Relaxed structures: P42/mnm IrO2(101) on P63/mmc Ti(10-11)

2 cells of IrO2(101) on 3 of Ti(10-11), with [1-1-1] along [1-10-1]; the film is strained by −1.7% and −3.4% in the plane and +2.0% along its normal. The learned potential PET-MAD placed the film on the substrate, for up to three pairs of terminations. DFT then relaxed up to 6 Å on each side of the interface, with the rest of the substrate held and the rest of the film rigid, and the same atoms of each slab alone.

The strained slab of P42/mnm IrO2(101) alone (20 Ir and 40 O atoms), relaxed in r2SCAN+rVV10:
60
Lattice="-4.395 -5.2863 0 4.395 -5.2863 0 0 0 25.6" pbc="T T F"
O -1.788 -7.715 6.734
O -1.238 -5.071 6.733
O 3.157 -5.071 6.733
O -1.788 -2.428 6.734
Ir -0.502 -8.843 7.535
Ir -2.523 -6.2 7.535
Ir 1.872 -6.2 7.535
Ir -0.502 -3.557 7.535
O 0.418 -7.24 8.337
O -3.443 -4.597 8.337
O 0.952 -4.597 8.337
O 0.418 -1.954 8.337
O -1.2 -8.639 9.363
O -1.825 -5.996 9.363
O 2.57 -5.996 9.363
O -1.2 -3.353 9.363
Ir -0.394 -7.037 10.149
Ir -2.631 -4.394 10.149
Ir 1.764 -4.394 10.149
Ir -0.394 -1.75 10.149
O 0.979 -8.09 10.995
O -4.003 -5.447 10.996
O 0.392 -5.447 10.996
O 0.979 -2.804 10.995
O -1.216 -6.872 11.972
O -1.809 -4.229 11.972
O 2.586 -4.229 11.972
O -1.216 -1.586 11.972
Ir 1.783 -7.922 12.8
Ir -0.413 -5.279 12.8
Ir 3.982 -5.279 12.8
Ir 1.783 -2.635 12.8
O 0.384 -8.962 13.616
O -3.409 -6.319 13.617
O 0.986 -6.319 13.617
O 0.384 -3.675 13.616
O -1.817 -7.751 14.617
O -1.206 -5.108 14.618
O 3.189 -5.108 14.618
O -1.817 -2.464 14.617
Ir -0.433 -8.786 15.448
Ir -2.593 -6.143 15.447
Ir 1.802 -6.143 15.447
Ir -0.433 -3.5 15.448
O 0.348 -7.152 16.212
O -3.371 -4.507 16.21
O 1.024 -4.507 16.21
O 0.348 -1.866 16.212
O -1.236 -8.573 17.265
O -1.793 -5.931 17.266
O 2.602 -5.931 17.266
O -1.236 -3.287 17.265
Ir -0.305 -6.959 18.065
Ir -2.722 -4.317 18.064
Ir 1.673 -4.317 18.064
Ir -0.305 -1.673 18.065
O 0.99 -8.062 18.897
O -4.015 -5.419 18.902
O 0.38 -5.42 18.902
O 0.99 -2.776 18.897
